Relaxed crystal structures

Ca4ZrTi3Ge4O20 (P-1), relaxed in r2SCAN:
{"group": "P-1", "cell": {"a": 6.667, "b": 8.081, "c": 7.926, "alpha": 68.1, "beta": 85.53, "gamma": 87.7}, "sites": [["Ca", "2i", 0.1543, 0.1894, 0.526], ["Ca", "2i", 0.3625, 0.3132, 0.9561], ["Zr", "1a", 0, 0, 0], ["Ti", "1h", 0.5, 0.5, 0.5], ["Ti", "2i", 0.25, 0.7503, 0.7436], ["Ge", "2i", 0.1278, 0.5531, 0.1946], ["Ge", "2i", 0.3805, 0.9413, 0.3081], ["O", "2i", 0.0275, 0.3483, 0.2132], ["O", "2i", 0.0458, 0.2726, 0.8349], ["O", "2i", 0.147, 0.946, 0.7917], ["O", "2i", 0.1876, 0.8885, 0.4837], ["O", "2i", 0.2376, 0.4981, 0.402], ["O", "2i", 0.2815, 1.0048, 0.0956], ["O", "2i", 0.3087, 0.605, 0.0084], ["O", "2i", 0.366, 0.5581, 0.6897], ["O", "2i", 0.4543, 0.2402, 0.6623], ["O", "2i", 0.4718, 0.1461, 0.3019]]}
